Relaxed point defects in C2Hf3Al (R-3m)

Each is one defect in a periodic cell, named by the atoms that it adds and removes. Nearby atoms may have rearranged, and its site needn't be the most stable one. Unless it was free, the lattice is the bulk crystal's, which may come from another functional.

One Al vacancy (Al17C36Hf54), relaxed in r2SCAN:
107
Lattice="-3.2803 3.7878 19.6189 -8.2008 -4.7348 19.6189 -1.6402 -0.947 39.2378" pbc="T T T"
C -1.638 -0.946 9.865
Hf -3.289 -1.899 11.073
Hf -1.673 0.965 11.096
Al -4.917 -2.839 13.388
Al -3.443 -0.02 13.385
Hf -3.29 -1.899 15.715
Hf -1.663 0.961 15.697
C -1.633 -0.943 16.844
C -6.56 -3.787 16.891
C -4.92 -0.947 16.891
C -3.264 1.885 16.879
Hf -4.92 -2.84 18.322
Hf -3.279 -0.003 18.318
C -3.278 -1.893 19.616
Hf -6.561 -3.788 20.91
Hf -4.92 -0.947 20.912
Hf -1.639 -0.947 20.908
Hf -3.279 1.892 20.909
C -4.92 -2.841 22.353
C -3.28 0 22.352
Hf -8.202 -4.735 23.507
Hf -6.562 -1.895 23.514
Hf -3.281 -1.894 23.516
Hf -4.921 0.947 23.514
Al -6.585 -3.802 25.869
Al -4.929 -0.942 25.866
Al -1.632 -0.942 25.866
Al -3.28 1.92 25.87
Hf -8.201 -4.735 28.237
Hf -6.569 -1.898 28.191
Hf -3.281 -1.894 28.182
Hf -4.921 0.955 28.19
C -4.934 -2.848 29.439
C -6.563 0.001 29.426
C -3.281 0.015 29.439
C -8.201 -2.844 29.484
Hf -6.529 -3.769 30.716
Hf -8.201 -0.938 30.692
Hf -4.921 -0.946 30.667
Hf -1.64 -0.947 30.667
Hf -3.281 1.857 30.715
Al -3.283 -1.895 32.999
Al -9.908 -1.747 33.004
Al -6.492 -1.745 33.004
Al -5.019 0.816 33.004
Hf -6.535 -3.773 35.315
Hf -8.199 -0.932 35.333
Hf -3.279 1.867 35.316
Hf -4.921 -0.945 35.351
Hf -1.638 -0.946 35.35
C -8.2 -2.848 36.46
C -4.935 -2.849 36.498
C -6.561 0.001 36.51
C -3.28 0.019 36.498
Hf -8.2 -4.734 37.918
Hf -9.837 -1.893 37.937
Hf -6.563 -1.892 37.936
Hf -3.28 -1.894 37.948
Hf -4.922 0.95 37.937
C -9.837 -3.789 39.228
C -6.563 -3.789 39.228
C -8.2 -0.949 39.235
C -4.919 -0.947 39.231
C -1.641 -0.947 39.23
Hf -8.201 -2.842 40.525
Hf -4.923 -2.842 40.529
Hf -6.561 0 40.531
Hf -3.281 0.002 40.528
C -8.201 -4.735 41.971
C -9.84 -1.895 41.967
C -6.56 -1.894 41.971
C -3.281 -1.894 41.968
C -4.921 0.947 41.971
Hf -9.842 -3.787 43.133
Hf -6.562 -3.789 43.133
Hf -8.203 -0.948 43.133
Hf -4.921 -0.948 43.133
Al -8.208 -2.837 45.479
Al -4.916 -2.838 45.479
Al -6.561 -0.01 45.485
Al -3.257 -0.012 45.489
Hf -9.841 -3.78 47.81
Hf -6.561 -3.788 47.801
Hf -8.209 -0.952 47.81
Hf -4.913 -0.952 47.809
C -8.199 -4.734 49.046
C -6.561 -1.896 49.045
C -9.844 -1.893 49.103
C -4.908 0.939 49.057
Hf -8.193 -2.845 50.311
Hf -6.561 -0.001 50.285
Al -9.747 -3.919 52.623
Al -8.038 -0.962 52.623
Hf -8.188 -2.847 54.952
Hf -6.559 -0.001 54.97
C -9.846 -1.89 56.079
Hf -9.838 -3.785 57.556
Hf -8.201 -0.95 57.555
C -11.481 -2.837 58.846
C -8.203 -2.839 58.853
C -6.561 0.001 58.85
Hf -9.843 -1.893 60.144
C -9.842 -3.787 61.586
C -8.201 -0.947 61.589
Hf -11.481 -2.842 62.752
Al -9.841 -1.902 65.098
Hf -11.474 -2.845 67.428
